Relaxed structures from a DFT study of the aqueous cleavage of the Si-O bond of SiF3-OSi(NH2)3 (a cluster model of silicon oxynitride) by acid hydrolysis with H3O⁺; 3 further explicit waters

They can include metastable forms and fragments. Learned potentials proposed many of the starting structures.

The reactants' complex (3 F, 15 H, 3 N, 5 O and 2 Si atoms, charge +1, singlet), relaxed in B3LYP-D4 in a continuum of water:
28
pbc="F F F"
N 1.156 -1.132 0.479
Si -0.606 -1.196 0.907
N -0.695 -0.444 2.421
N -1.31 -2.708 0.804
O -1.208 -0.279 -0.313
Si -2.064 0.752 -1.145
F -3.296 1.318 -0.327
F -1.22 1.985 -1.661
F -2.664 0.06 -2.438
O 1.274 -1.601 -2.262
O -0.73 2.317 1.414
O 1.651 1.659 0.241
O 1.668 1.089 -2.467
H 1.755 -1.702 1.089
H 1.302 -1.453 -0.514
H 0.148 -0.329 2.985
H -1.504 -0.614 3.019
H -1.253 -3.386 1.561
H -1.595 -3.129 -0.078
H 1.428 -0.638 -2.444
H 1.509 -0.146 0.503
H 2.037 -2.059 -2.645
H -0.792 3.039 2.057
H -0.821 1.49 1.938
H 0.843 2.04 0.669
H 2.406 2.131 0.621
H 0.941 1.568 -2.892
H 1.64 1.368 -1.521

The products' complex (3 F, 15 H, 3 N, 5 O and 2 Si atoms, charge +1, singlet), relaxed in B3LYP-D4 in a continuum of water:
28
pbc="F F F"
N -0.999 -1.15 0.899
Si -1.136 0.657 1.107
N -1.218 1.114 -0.64
N -2.559 1.151 1.813
O 0.178 1.184 1.826
Si 2.353 -0.475 -1.655
F 1.261 -1.345 -0.664
F 2.512 -1.797 -2.606
F 3.433 0.382 -2.652
O 3.366 -0.33 -0.334
O 2.328 -0.147 2.151
O 1.116 0.603 -1.989
O -3.096 -1.019 -1.055
H -0.131 -1.409 0.386
H -1.8 -1.497 0.334
H -1.979 0.577 -1.104
H -1.417 2.114 -0.776
H -3.461 1.117 1.34
H 1.05 0.659 1.954
H 4.181 0.168 -0.499
H -2.648 1.294 2.817
H -4.038 -0.941 -0.837
H 2.96 0.312 2.726
H 2.773 -0.223 1.267
H 1.36 1.331 -2.58
H -0.324 0.904 -1.17
H -3.066 -1.571 -1.852
H -0.998 -1.661 1.793

An intermediate (3 F, 15 H, 3 N, 5 O and 2 Si atoms, charge +1, singlet), relaxed in B3LYP-D4 in a continuum of water:
28
pbc="F F F"
N 3.032 0.614 0.428
Si 1.445 0.151 0.251
N 1.091 -1.529 0.878
N 1.065 -0.009 -1.497
O 0.383 1.11 0.927
Si -1.099 1.37 1.661
F -0.761 0.216 2.843
F -1.462 2.569 0.484
F -1.155 2.531 2.806
O -0.36 2.319 -2.045
O -1.648 -2.077 0.536
O -2.429 0.474 1.194
O -0.773 -1.993 -2.056
H 3.788 0.235 -0.14
H 3.371 1.071 1.273
H 0.077 -1.807 0.781
H 1.646 -2.261 0.411
H 0.61 0.891 -1.821
H 1.892 -0.166 -2.089
H -0.762 2.505 -1.171
H 0.369 -0.778 -1.731
H 0.159 3.109 -2.258
H -2.077 -1.236 0.824
H -2.086 -2.794 1.018
H -2.945 0.864 0.472
H 1.314 -1.601 1.881
H -1.458 -1.688 -2.671
H -1.227 -2.093 -1.187

An intermediate (3 F, 15 H, 3 N, 5 O and 2 Si atoms, charge +1, singlet), relaxed in B3LYP-D4 in a continuum of water:
28
pbc="F F F"
N 0.9 3.215 0.121
Si 0.263 1.688 -0.157
N -1.261 1.384 0.826
N -0.281 1.391 -1.75
O 1.252 0.555 0.408
Si 2.423 -0.585 0.406
F 3.686 0.479 0.616
F 2.76 -1.313 1.818
F 3.017 -1.061 -1.03
O -2.327 -1.161 0.187
O 1.181 -1.945 0.178
O -0.589 -2.117 2.055
O -0.46 -1.444 -1.822
H 1.486 3.427 0.926
H 0.518 4.051 -0.315
H -1.716 0.464 0.601
H -1.976 2.111 0.687
H -1.245 1.642 -1.981
H 0.328 1.696 -2.511
H -1.061 1.371 1.835
H -3.268 -1.322 0.022
H -1.849 -1.399 -0.641
H 0.608 -1.847 -0.643
H 0.531 -2.07 0.954
H -0.773 -3.015 2.371
H -1.365 -1.863 1.499
H -0.376 -0.465 -1.969
H -0.406 -1.868 -2.692

An intermediate (3 F, 15 H, 3 N, 5 O and 2 Si atoms, charge +1, singlet), relaxed in B3LYP-D4 in a continuum of water:
28
pbc="F F F"
N -0.912 -0.265 -2.947
Si -0.094 0.107 -1.538
N 1.456 -0.849 -1.274
N 0.44 1.695 -1.504
O -0.965 -0.39 -0.208
Si -1.529 -2.153 0.437
F -2.98 -1.454 0.603
F -2.108 -3.645 0.848
F -1.089 -2.639 -1.053
O 1.692 -0.385 1.5
O 0.991 2.22 2.055
O -0.426 -2.085 1.625
O -1.51 1.341 1.485
H -1.538 -1.063 -3.026
H -0.615 0.093 -3.852
H 2.216 -0.556 -1.901
H 1.337 -1.861 -1.412
H 1.17 2.017 -0.871
H -0.148 2.46 -1.828
H -1.218 0.376 0.491
H 2.438 -0.675 2.046
H 1.524 0.557 1.741
H 1.352 2.886 1.446
H 1.782 -0.716 -0.288
H -2.075 2.048 1.137
H 0.286 -1.397 1.615
H -0.649 1.769 1.728
H 1.174 2.562 2.946

An intermediate (3 F, 15 H, 3 N, 5 O and 2 Si atoms, charge +1, singlet), relaxed in B3LYP-D4 in a continuum of water:
28
pbc="F F F"
N -1.873 -2.113 -1.27
Si -1.38 -0.797 -0.351
N -1.921 -0.987 1.419
N -2.121 0.695 -0.753
O 0.209 -0.702 -0.255
Si 1.609 -1.055 0.645
F 1.896 -2.53 -0.079
F 3.053 -1.103 1.499
F 0.758 -1.746 1.928
O -0.085 2.394 0.171
O 1.674 1.89 -1.854
O 1.375 0.65 1.474
O 2.577 -0.211 -0.715
H -1.337 -2.976 -1.323
H -2.827 -2.223 -1.606
H -2.845 -1.424 1.526
H -1.953 -0.092 1.927
H 0.834 1.364 1.009
H -3.013 0.921 -0.31
H -0.362 3.226 0.584
H -2.181 0.931 -1.745
H -0.912 1.919 -0.122
H 1.002 2.222 -1.211
H 1.18 1.688 -2.665
H 2.165 1.059 1.865
H -1.234 -1.572 1.922
H 3.514 -0.047 -0.518
H 2.198 0.618 -1.192
